Relaxed structures: P63/mmc PtSb(10-11) on P63/mmc Ti2AlN(10-10)

6 cells of PtSb(10-11) on 4 of Ti2AlN(10-10), with [1-543] along [1-210]; the film is strained by +2.3% and −3.8% in the plane and +1.2% along its normal. The learned potential PET-MAD placed the film on the substrate, for up to three pairs of terminations. DFT then relaxed up to 6 Å on each side of the interface, with the rest of the substrate held and the rest of the film rigid, and the same atoms of each slab alone.

The interface (40 Al, 40 N, 48 Pt, 48 Sb and 80 Ti atoms), relaxed in r2SCAN+rVV10:
256
Lattice="-11.9005 0 0 -2.9751 -13.6051 0 0 0 38.4" pbc="T T F"
Al -11.899 -3.404 6.985
Al -8.924 -3.404 6.985
Al -5.948 -3.404 6.985
Al -2.973 -3.404 6.985
Ti -10.41 -5.662 7.716
Ti -7.435 -5.662 7.716
Ti -4.46 -5.662 7.716
Ti -1.485 -5.662 7.716
Ti -10.408 -1.148 7.72
Ti -7.433 -1.148 7.72
Ti -4.458 -1.148 7.72
Ti -1.483 -1.148 7.72
N -11.899 -13.559 8.343
N -8.924 -13.559 8.343
N -5.949 -13.559 8.343
N -2.974 -13.559 8.343
N -11.898 -6.854 8.344
N -8.923 -6.854 8.344
N -5.948 -6.854 8.344
N -2.973 -6.854 8.344
Ti -13.387 -12.463 9.258
Ti -10.412 -12.463 9.258
Ti -7.437 -12.463 9.258
Ti -4.462 -12.463 9.258
Ti -13.385 -7.946 9.258
Ti -10.41 -7.946 9.258
Ti -7.434 -7.946 9.258
Ti -4.459 -7.946 9.258
Al -10.412 -3.401 9.365
Al -7.437 -3.401 9.365
Al -4.462 -3.401 9.365
Al -1.487 -3.401 9.365
Al -11.897 -10.203 10.143
Al -8.922 -10.203 10.143
Al -5.947 -10.203 10.143
Al -2.972 -10.203 10.143
Ti -11.9 -5.646 10.145
Ti -8.925 -5.646 10.145
Ti -5.95 -5.646 10.145
Ti -2.975 -5.646 10.145
Ti -11.9 -1.158 10.145
Ti -8.925 -1.158 10.145
Ti -5.95 -1.158 10.145
Ti -2.975 -1.158 10.145
N -13.387 -13.589 10.986
N -10.412 -13.589 10.986
N -7.437 -13.589 10.986
N -4.462 -13.589 10.986
N -13.387 -6.82 10.986
N -10.412 -6.82 10.986
N -7.437 -6.82 10.986
N -4.462 -6.82 10.986
Ti -11.9 -12.442 11.852
Ti -8.925 -12.442 11.852
Ti -5.95 -12.442 11.852
Ti -2.974 -12.442 11.852
Ti -11.9 -7.965 11.851
Ti -8.924 -7.965 11.851
Ti -5.949 -7.965 11.851
Ti -2.974 -7.965 11.851
Al -11.9 -3.401 11.852
Al -8.925 -3.401 11.852
Al -5.95 -3.401 11.852
Al -2.975 -3.401 11.852
Al -13.388 -10.204 12.694
Al -10.413 -10.204 12.694
Al -7.438 -10.204 12.694
Al -4.463 -10.204 12.694
Ti -10.413 -5.633 12.694
Ti -7.438 -5.633 12.694
Ti -4.463 -5.633 12.694
Ti -1.488 -5.633 12.694
Ti -10.413 -1.17 12.694
Ti -7.438 -1.17 12.694
Ti -4.463 -1.17 12.694
Ti -1.488 -1.17 12.694
N -11.9 -6.803 13.553
N -8.925 -6.803 13.553
N -5.95 -6.803 13.553
N -2.975 -6.803 13.553
N -8.925 0 13.553
N -5.95 0 13.553
N -2.975 0 13.553
N 0 0 13.553
Ti -13.38 -12.441 14.423
Ti -10.409 -12.448 14.424
Ti -7.438 -12.444 14.409
Ti -4.463 -12.445 14.406
Ti -13.388 -7.97 14.424
Ti -10.412 -7.966 14.415
Ti -7.438 -7.963 14.403
Ti -4.462 -7.958 14.412
Al -10.407 -3.402 14.428
Al -7.443 -3.401 14.403
Al -4.452 -3.403 14.401
Al -1.482 -3.404 14.404
Al -11.874 -10.206 15.209
Al -8.903 -10.201 15.206
Al -5.957 -10.201 15.206
Al -3.009 -10.202 15.183
Ti -11.904 -5.655 15.279
Ti -8.931 -5.636 15.27
Ti -5.942 -5.633 15.267
Ti -2.971 -5.638 15.289
Ti -11.894 -1.161 15.272
Ti -8.921 -1.167 15.287
Ti -5.942 -1.17 15.274
Ti -2.97 -1.166 15.28
N -13.379 -13.604 16.139
N -13.387 -6.812 16.149
N -10.418 -6.815 16.137
N -7.437 -6.802 16.116
N -4.46 -6.784 16.142
N -4.452 -0.014 16.134
N -1.48 -0.005 16.127
N -7.437 -0.019 16.154
Ti -8.91 -12.426 16.938
Al -11.938 -3.404 16.902
Al -5.939 -3.402 16.886
Al -2.953 -3.403 16.942
Ti -11.89 -12.393 17.017
Ti -5.942 -12.409 16.952
Ti -2.974 -12.433 16.958
Ti -11.897 -8.012 17.005
Ti -8.921 -7.985 16.967
Ti -5.947 -7.983 16.951
Ti -2.987 -7.979 16.991
Al -8.966 -3.41 16.989
Al -13.454 -10.198 17.531
Al -10.307 -10.205 17.656
Al -7.431 -10.192 17.708
Al -4.481 -10.203 17.665
Ti -7.442 -5.708 17.826
Ti -10.426 -5.671 17.872
Ti -1.485 -5.655 17.882
Ti -4.469 -5.628 17.904
Ti -10.406 -1.159 17.864
Ti -4.428 -1.167 17.898
Ti -7.453 -1.134 17.884
Ti -1.486 -1.14 17.882
N -5.967 -6.798 18.641
N -8.918 -13.586 18.674
N -5.912 -13.597 18.658
N -11.899 -6.784 18.72
N -8.918 -6.778 18.676
N -2.974 -6.772 18.693
N -11.888 -0.022 18.667
N -8.935 -0.049 18.729
Pt -10.616 -3.418 19.08
Pt -1.462 -3.407 19.147
Pt -4.123 -3.347 19.25
Ti -7.385 -12.472 19.427
Ti -13.4 -12.623 19.624
Ti -10.418 -12.539 19.576
Ti -4.419 -12.546 19.568
Al -11.957 -10.246 19.633
Ti -10.389 -7.852 19.583
Ti -13.404 -7.818 19.612
Ti -7.448 -7.805 19.633
Ti -4.521 -7.846 19.556
Sb -6.719 -3.741 19.7
Al -2.936 -10.136 19.836
Al -5.896 -10.248 19.946
Al -8.899 -10.23 20.034
Pt -5.892 -1.204 20.411
Sb -12.413 -4.409 21.436
Sb -9.852 -2.713 21.5
Pt -6.524 -6.03 21.557
Sb -3.757 -5.809 21.64
Sb -1.475 -1.109 21.625
Pt -12.089 -11.533 21.738
Pt -3.261 -8.56 21.768
Sb -9.142 -6.287 21.763
Pt -5.623 -11.856 21.853
Sb -8.13 -12.579 21.996
Sb -11.505 -8.975 21.971
Pt -10.851 -0.212 21.964
Pt -8.897 -8.908 22.123
Pt -13.096 -6.801 22.104
Sb -6.16 -8.735 22.186
Pt -7.236 -2.837 22.186
Sb -4.499 -2.626 22.227
Sb -2.988 -11.351 22.291
Sb -8.055 -0.247 22.346
Pt -11.816 -2.627 23.378
Pt -3.337 -0.442 23.509
Pt -9.851 -11.563 23.66
Pt -8.223 -4.828 23.71
Pt -13.305 -9.31 23.811
Pt -4.834 -7.013 23.756
Sb -5.282 -11.785 24.697
Sb -12.202 -7.026 24.71
Sb -8.727 -9.427 24.757
Sb -10.681 -0.484 24.783
Sb -3.685 -4.916 24.865
Sb -7.147 -2.693 24.857
Pt -2.639 -11.416 25.03
Pt -9.592 -6.781 25.05
Pt -6.097 -9.089 25.109
Pt -8.023 -0.046 25.073
Pt -1.091 -4.423 25.158
Pt -4.547 -2.243 25.158
Sb -10.317 -4.109 25.262
Sb -1.849 -1.852 25.299
Sb -8.339 -13.226 25.376
Sb -11.848 -10.961 25.37
Sb -3.44 -8.666 25.383
Sb -6.899 -6.431 25.391
Pt -3.673 -13.349 26.589
Pt -7.144 -11.082 26.589
Pt -10.615 -8.814 26.589
Pt -2.186 -6.546 26.589
Pt -5.657 -4.279 26.589
Pt -9.128 -2.011 26.589
Sb -10.924 -13.517 27.892
Sb -2.495 -11.249 27.892
Sb -5.966 -8.982 27.892
Sb -9.437 -6.715 27.892
Sb -1.007 -4.447 27.892
Sb -4.478 -2.179 27.892
Pt -8.284 -13.082 28.153
Pt -11.755 -10.814 28.153
Pt -3.325 -8.547 28.153
Pt -6.796 -6.279 28.153
Pt -10.267 -4.012 28.153
Pt -1.838 -1.744 28.153
Sb -5.641 -12.678 28.323
Sb -9.112 -10.411 28.323
Sb -12.583 -8.143 28.323
Sb -4.153 -5.876 28.323
Sb -7.624 -3.608 28.323
Sb -11.095 -1.341 28.323
Pt -12.889 -12.856 29.644
Pt -4.46 -10.589 29.644
Pt -7.931 -8.321 29.644
Pt -11.402 -6.054 29.644
Pt -2.973 -3.786 29.644
Pt -6.443 -1.519 29.644
Sb -8.357 -12.946 30.947
Pt -5.737 -12.695 30.932
Sb -11.828 -10.679 30.947
Pt -9.207 -10.427 30.932
Sb -3.398 -8.411 30.947
Pt -12.678 -8.16 30.932
Sb -6.869 -6.144 30.947
Pt -4.249 -5.892 30.932
Sb -10.34 -3.876 30.947
Pt -7.72 -3.625 30.932
Sb -1.911 -1.609 30.947
Pt -11.191 -1.357 30.932
Sb -3.053 -12.33 31.396
Sb -6.524 -10.062 31.396
Sb -9.995 -7.795 31.396
Sb -1.565 -5.527 31.396
Sb -5.036 -3.26 31.396
Sb -8.507 -0.992 31.396

The strained slab of P63/mmc PtSb(10-11) alone (48 Pt and 48 Sb atoms), relaxed in r2SCAN+rVV10:
96
Lattice="-11.9005 0 0 -2.9751 -13.6051 0 0 0 24" pbc="T T F"
Pt -12.578 -11.71 6.792
Pt -4.148 -9.443 6.792
Pt -7.619 -7.175 6.792
Pt -11.09 -4.907 6.792
Pt -2.661 -2.64 6.792
Pt -6.132 -0.373 6.792
Sb -8.095 -11.701 7.245
Sb -11.566 -9.433 7.244
Sb -3.136 -7.165 7.244
Sb -6.607 -4.898 7.244
Sb -10.078 -2.63 7.244
Sb -1.649 -0.363 7.245
Pt -5.562 -11.537 7.896
Pt -9.034 -9.27 7.896
Pt -12.505 -7.002 7.896
Pt -4.075 -4.734 7.896
Pt -7.546 -2.467 7.896
Pt -11.017 -0.199 7.896
Sb -11.224 -13.448 8.12
Sb -2.795 -11.181 8.12
Sb -6.266 -8.913 8.12
Sb -9.737 -6.646 8.12
Sb -1.308 -4.378 8.121
Sb -4.778 -2.111 8.12
Pt -9.803 -11.457 9.411
Pt -13.273 -9.189 9.411
Pt -4.844 -6.922 9.411
Pt -8.315 -4.654 9.411
Pt -11.786 -2.386 9.411
Pt -3.357 -0.119 9.411
Sb -5.313 -11.523 10.593
Sb -8.784 -9.255 10.593
Sb -12.255 -6.988 10.593
Sb -3.825 -4.72 10.593
Sb -7.296 -2.453 10.593
Sb -10.767 -0.185 10.593
Pt -11.092 -13.39 10.898
Pt -2.663 -11.123 10.898
Pt -6.134 -8.855 10.898
Pt -9.605 -6.587 10.898
Pt -1.175 -4.32 10.898
Pt -4.646 -2.053 10.898
Sb -8.404 -13.012 11.117
Sb -11.875 -10.745 11.117
Sb -3.446 -8.477 11.117
Sb -6.917 -6.21 11.117
Sb -10.388 -3.942 11.117
Sb -1.958 -1.675 11.117
Pt -3.778 -13.126 12.38
Pt -7.249 -10.859 12.38
Pt -10.72 -8.591 12.38
Pt -2.291 -6.324 12.38
Pt -5.762 -4.056 12.38
Pt -9.233 -1.789 12.38
Sb -11.029 -13.294 13.683
Sb -2.6 -11.027 13.683
Sb -6.071 -8.759 13.683
Sb -9.542 -6.492 13.683
Sb -1.112 -4.224 13.683
Sb -4.583 -1.957 13.683
Pt -8.389 -12.859 13.944
Pt -11.86 -10.592 13.944
Pt -3.43 -8.324 13.944
Pt -6.901 -6.057 13.944
Pt -10.372 -3.789 13.944
Pt -1.943 -1.522 13.944
Sb -5.746 -12.456 14.114
Sb -9.217 -10.188 14.114
Sb -12.688 -7.92 14.114
Sb -4.258 -5.653 14.114
Sb -7.729 -3.385 14.114
Sb -11.2 -1.118 14.114
Pt -12.994 -12.634 15.435
Pt -4.565 -10.366 15.435
Pt -8.036 -8.099 15.435
Pt -11.507 -5.831 15.435
Pt -3.078 -3.564 15.435
Pt -6.548 -1.296 15.435
Sb -8.462 -12.724 16.738
Pt -5.841 -12.472 16.723
Sb -11.933 -10.456 16.738
Pt -9.312 -10.205 16.723
Sb -3.503 -8.189 16.738
Pt -12.784 -7.937 16.723
Sb -6.974 -5.921 16.738
Pt -4.354 -5.67 16.723
Sb -10.445 -3.654 16.738
Pt -7.825 -3.402 16.723
Sb -2.016 -1.386 16.738
Pt -11.296 -1.135 16.723
Sb -3.158 -12.107 17.187
Sb -6.629 -9.839 17.187
Sb -10.1 -7.572 17.187
Sb -1.67 -5.304 17.187
Sb -5.141 -3.037 17.187
Sb -8.612 -0.769 17.187

The interface (40 Al, 40 N, 48 Pt, 48 Sb and 80 Ti atoms), relaxed in r2SCAN+rVV10:
256
Lattice="-11.9005 0 0 -2.9751 -13.6051 0 0 0 38.4" pbc="T T F"
Al -11.899 -3.404 6.744
Al -8.924 -3.404 6.744
Al -5.948 -3.404 6.744
Al -2.973 -3.404 6.744
Ti -10.41 -5.662 7.475
Ti -7.435 -5.662 7.475
Ti -4.46 -5.662 7.475
Ti -1.485 -5.662 7.475
Ti -10.408 -1.148 7.478
Ti -7.433 -1.148 7.478
Ti -4.458 -1.148 7.478
Ti -1.483 -1.148 7.478
N -11.899 -13.559 8.102
N -8.924 -13.559 8.102
N -5.949 -13.559 8.102
N -2.974 -13.559 8.102
N -11.898 -6.854 8.103
N -8.923 -6.854 8.103
N -5.948 -6.854 8.103
N -2.973 -6.854 8.103
Ti -13.387 -12.463 9.016
Ti -10.412 -12.463 9.016
Ti -7.437 -12.463 9.016
Ti -4.462 -12.463 9.016
Ti -13.385 -7.946 9.017
Ti -10.41 -7.946 9.017
Ti -7.434 -7.946 9.017
Ti -4.459 -7.946 9.017
Al -10.412 -3.401 9.124
Al -7.437 -3.401 9.124
Al -4.462 -3.401 9.124
Al -1.487 -3.401 9.124
Al -11.897 -10.203 9.902
Al -8.922 -10.203 9.902
Al -5.947 -10.203 9.902
Al -2.972 -10.203 9.902
Ti -11.9 -5.646 9.903
Ti -8.925 -5.646 9.903
Ti -5.95 -5.646 9.903
Ti -2.975 -5.646 9.903
Ti -11.9 -1.158 9.904
Ti -8.925 -1.158 9.904
Ti -5.95 -1.158 9.904
Ti -2.975 -1.158 9.904
N -13.387 -13.589 10.745
N -10.412 -13.589 10.745
N -7.437 -13.589 10.745
N -4.462 -13.589 10.745
N -13.387 -6.82 10.745
N -10.412 -6.82 10.745
N -7.437 -6.82 10.745
N -4.462 -6.82 10.745
Ti -11.9 -12.442 11.611
Ti -8.925 -12.442 11.611
Ti -5.95 -12.442 11.611
Ti -2.974 -12.442 11.611
Ti -11.9 -7.965 11.61
Ti -8.924 -7.965 11.61
Ti -5.949 -7.965 11.61
Ti -2.974 -7.965 11.61
Al -11.9 -3.401 11.61
Al -8.925 -3.401 11.61
Al -5.95 -3.401 11.61
Al -2.975 -3.401 11.61
Al -13.388 -10.204 12.453
Al -10.413 -10.204 12.453
Al -7.438 -10.204 12.453
Al -4.463 -10.204 12.453
Ti -10.413 -5.633 12.453
Ti -7.438 -5.633 12.453
Ti -4.463 -5.633 12.453
Ti -1.488 -5.633 12.453
Ti -10.413 -1.17 12.453
Ti -7.438 -1.17 12.453
Ti -4.463 -1.17 12.453
Ti -1.488 -1.17 12.453
N -11.9 -6.803 13.312
N -8.925 -6.803 13.312
N -5.95 -6.803 13.312
N -2.975 -6.803 13.312
N -8.925 0 13.312
N -5.95 0 13.312
N -2.975 0 13.312
N 0 0 13.312
Ti -13.384 -12.442 14.191
Ti -10.409 -12.445 14.193
Ti -7.437 -12.447 14.182
Ti -4.463 -12.446 14.181
Ti -13.389 -7.969 14.183
Ti -10.41 -7.965 14.188
Ti -7.437 -7.959 14.183
Ti -4.468 -7.961 14.182
Al -10.41 -3.402 14.17
Al -7.439 -3.401 14.167
Al -4.464 -3.401 14.17
Al -1.484 -3.402 14.168
Al -11.88 -10.208 14.905
Al -8.896 -10.202 14.936
Al -5.961 -10.202 14.944
Al -3.007 -10.207 14.895
Ti -11.899 -5.633 15.001
Ti -8.923 -5.637 15.015
Ti -5.962 -5.63 15.018
Ti -2.981 -5.626 15.001
Ti -11.893 -1.172 15.006
Ti -8.921 -1.17 15.012
Ti -5.949 -1.173 15.008
Ti -2.968 -1.171 15.004
N -10.415 -6.774 15.897
N -7.446 -6.756 15.917
N -4.472 -6.763 15.893
N -1.486 -6.773 15.882
N -10.404 -0.035 15.907
N -7.436 -0.043 15.911
N -4.453 -0.03 15.889
N -1.478 -0.029 15.89
Ti -8.918 -12.458 16.741
Ti -2.967 -12.452 16.749
Ti -5.944 -12.435 16.739
Ti -5.964 -7.955 16.736
Ti -2.985 -7.954 16.719
Al -11.904 -3.403 16.679
Al -8.922 -3.409 16.685
Al -5.939 -3.404 16.699
Al -2.975 -3.399 16.689
Ti -11.888 -12.454 16.777
Ti -11.9 -7.976 16.751
Ti -8.919 -7.954 16.762
Al -13.419 -10.198 17.163
Al -10.367 -10.206 17.255
Al -4.465 -10.198 17.301
Al -7.437 -10.2 17.375
Ti -10.424 -5.642 17.594
Ti -4.471 -5.63 17.608
Ti -1.493 -5.631 17.565
Ti -10.407 -1.19 17.612
Ti -7.423 -1.19 17.63
Ti -4.44 -1.17 17.588
Ti -1.476 -1.165 17.588
Ti -7.447 -5.617 17.695
N -11.918 -6.682 18.439
N -2.975 -6.691 18.42
N -11.886 -0.115 18.444
N -2.949 -0.087 18.434
N -8.964 -6.713 18.475
N -5.958 -6.742 18.464
N -8.92 -0.131 18.475
N -5.912 -0.117 18.455
Ti -7.397 -12.551 19.209
Ti -4.479 -7.862 19.21
Ti -10.364 -12.65 19.331
Ti -4.413 -12.625 19.334
Al -11.959 -10.327 19.307
Ti -13.408 -7.769 19.294
Ti -10.473 -7.787 19.348
Ti -7.481 -7.834 19.313
Ti -13.373 -12.683 19.387
Al -2.901 -10.156 19.447
Al -8.974 -10.176 19.527
Al -5.89 -10.233 19.517
Sb -6.899 -4.616 20.825
Sb -10.302 -2.515 21.05
Pt -7.679 -2.135 21.543
Sb -1.965 -0.681 21.497
Sb -8.479 -11.969 21.642
Pt -5.827 -11.485 21.629
Pt -9.058 -8.848 21.634
Sb -3.282 -7.233 21.59
Pt -4.318 -4.611 21.633
Sb -5.01 -2.052 21.56
Pt -14.22 -13.579 21.692
Sb -11.716 -9.368 21.704
Pt -12.539 -6.779 21.688
Sb -9.955 -6.308 21.718
Sb -1.645 -4.292 21.692
Sb -11.57 -13.281 21.825
Sb -6.397 -8.754 21.815
Sb -3.196 -11.134 21.958
Pt -8.791 -4.324 22.948
Pt -12.227 -2.25 23.054
Pt -5.331 -6.71 23.209
Pt -6.807 -13.52 23.303
Pt -10.292 -11.103 23.318
Pt -1.962 -8.933 23.272
Sb -4.216 -4.585 24.334
Sb -7.669 -2.303 24.277
Sb -5.675 -11.369 24.411
Sb -9.1 -8.973 24.395
Sb -12.613 -6.817 24.435
Pt -5.053 -2.039 24.388
Sb -11.153 -0.129 24.423
Pt -9.984 -6.355 24.537
Pt -1.603 -4.214 24.499
Pt -11.511 -13.242 24.587
Pt -3.044 -10.996 24.711
Pt -6.498 -8.632 24.732
Sb -7.341 -5.894 24.811
Sb -10.787 -3.752 24.807
Sb -2.386 -1.575 24.897
Sb -8.843 -12.88 24.964
Sb -12.304 -10.549 24.972
Sb -3.881 -8.259 24.983
Pt -4.172 -13.008 26.125
Pt -7.631 -10.687 26.124
Pt -9.576 -1.653 26.131
Pt -11.05 -8.382 26.159
Pt -2.639 -6.124 26.192
Pt -6.132 -3.837 26.167
Sb -11.404 -13.088 27.433
Sb -2.975 -10.821 27.433
Sb -6.446 -8.553 27.433
Sb -9.917 -6.286 27.433
Sb -1.487 -4.018 27.433
Sb -4.958 -1.751 27.433
Pt -8.729 -12.702 27.67
Pt -12.2 -10.435 27.67
Pt -3.771 -8.167 27.67
Pt -7.241 -5.9 27.67
Pt -10.713 -3.632 27.67
Pt -2.283 -1.365 27.67
Sb -6.083 -12.259 27.925
Sb -9.554 -9.992 27.925
Sb -13.025 -7.724 27.925
Sb -4.595 -5.457 27.925
Sb -8.066 -3.189 27.925
Sb -11.537 -0.922 27.925
Pt -13.445 -12.377 29.188
Pt -5.016 -10.11 29.188
Pt -8.487 -7.842 29.188
Pt -11.958 -5.574 29.188
Pt -3.528 -3.307 29.188
Pt -6.999 -1.04 29.188
Sb -8.601 -12.593 30.412
Sb -12.072 -10.325 30.412
Sb -3.643 -8.058 30.412
Sb -7.114 -5.79 30.412
Sb -10.585 -3.523 30.412
Sb -2.155 -1.255 30.412
Pt -5.869 -12.255 30.662
Pt -9.34 -9.987 30.662
Pt -12.811 -7.72 30.662
Pt -4.381 -5.452 30.662
Pt -7.852 -3.185 30.662
Pt -11.323 -0.917 30.662
Sb -3.319 -12.065 31.257
Sb -6.79 -9.797 31.257
Sb -10.261 -7.53 31.257
Sb -1.831 -5.262 31.257
Sb -5.303 -2.995 31.257
Sb -8.773 -0.727 31.257
Pt -10.729 -12.079 31.744
Pt -2.299 -9.811 31.744
Pt -5.77 -7.543 31.744
Pt -9.241 -5.276 31.744
Pt -0.812 -3.008 31.744
Pt -4.283 -0.741 31.744

The strained slab of P63/mmc PtSb(10-11) alone (48 Pt and 48 Sb atoms), relaxed in r2SCAN+rVV10:
96
Lattice="-11.9005 0 0 -2.9751 -13.6051 0 0 0 24" pbc="T T F"
Sb -8.166 -11.787 6.818
Sb -11.637 -9.52 6.818
Sb -3.208 -7.253 6.819
Sb -6.679 -4.985 6.819
Sb -10.15 -2.717 6.818
Sb -1.72 -0.45 6.818
Sb -11.336 -13.466 7.233
Sb -2.906 -11.199 7.233
Sb -6.377 -8.931 7.233
Sb -9.848 -6.664 7.233
Sb -1.419 -4.397 7.233
Sb -4.89 -2.129 7.234
Pt -5.517 -11.439 7.323
Pt -8.988 -9.172 7.323
Pt -12.459 -6.904 7.323
Pt -4.03 -4.637 7.323
Pt -7.501 -2.369 7.323
Pt -10.972 -0.102 7.323
Pt -6.788 -13.594 8.552
Pt -10.259 -11.326 8.553
Pt -13.73 -9.059 8.553
Pt -5.301 -6.791 8.553
Pt -8.772 -4.524 8.554
Pt -12.243 -2.256 8.553
Sb -5.626 -11.517 9.918
Sb -9.097 -9.249 9.918
Sb -12.568 -6.982 9.918
Sb -4.138 -4.714 9.918
Sb -7.609 -2.446 9.918
Sb -11.081 -0.179 9.918
Pt -11.415 -13.407 10.008
Pt -2.985 -11.139 10.008
Pt -6.456 -8.872 10.008
Pt -9.927 -6.605 10.008
Pt -1.498 -4.337 10.008
Pt -4.969 -2.069 10.009
Sb -8.772 -12.956 10.285
Sb -12.243 -10.688 10.285
Sb -3.813 -8.421 10.285
Sb -7.284 -6.153 10.285
Sb -10.755 -3.886 10.285
Sb -2.326 -1.618 10.285
Pt -4.108 -13.076 11.647
Pt -7.579 -10.809 11.647
Pt -11.05 -8.541 11.647
Pt -2.62 -6.274 11.647
Pt -6.092 -4.006 11.647
Pt -9.562 -1.738 11.647
Sb -11.372 -13.211 12.882
Sb -2.943 -10.944 12.882
Sb -6.414 -8.676 12.882
Sb -9.885 -6.409 12.882
Sb -1.455 -4.141 12.882
Sb -4.926 -1.873 12.882
Pt -8.697 -12.825 13.12
Pt -12.168 -10.557 13.12
Pt -3.739 -8.29 13.12
Pt -7.21 -6.022 13.12
Pt -10.681 -3.755 13.12
Pt -2.251 -1.487 13.12
Sb -6.051 -12.382 13.375
Sb -9.522 -10.114 13.375
Sb -12.993 -7.847 13.375
Sb -4.563 -5.579 13.375
Sb -8.034 -3.312 13.375
Sb -11.505 -1.044 13.375
Pt -13.413 -12.5 14.638
Pt -4.984 -10.232 14.638
Pt -8.455 -7.965 14.638
Pt -11.926 -5.697 14.638
Pt -3.496 -3.43 14.638
Pt -6.967 -1.162 14.638
Sb -8.57 -12.716 15.862
Sb -12.041 -10.448 15.862
Sb -3.611 -8.181 15.862
Sb -7.082 -5.913 15.862
Sb -10.553 -3.646 15.862
Sb -2.123 -1.378 15.862
Pt -5.837 -12.378 16.112
Pt -9.308 -10.11 16.112
Pt -12.779 -7.843 16.112
Pt -4.349 -5.575 16.112
Pt -7.82 -3.308 16.112
Pt -11.291 -1.04 16.112
Sb -3.287 -12.188 16.706
Sb -6.758 -9.92 16.706
Sb -10.229 -7.653 16.706
Sb -1.8 -5.385 16.706
Sb -5.271 -3.118 16.706
Sb -8.742 -0.85 16.706
Pt -10.697 -12.201 17.194
Pt -2.268 -9.934 17.194
Pt -5.738 -7.666 17.194
Pt -9.21 -5.399 17.194
Pt -0.78 -3.131 17.194
Pt -4.251 -0.864 17.194
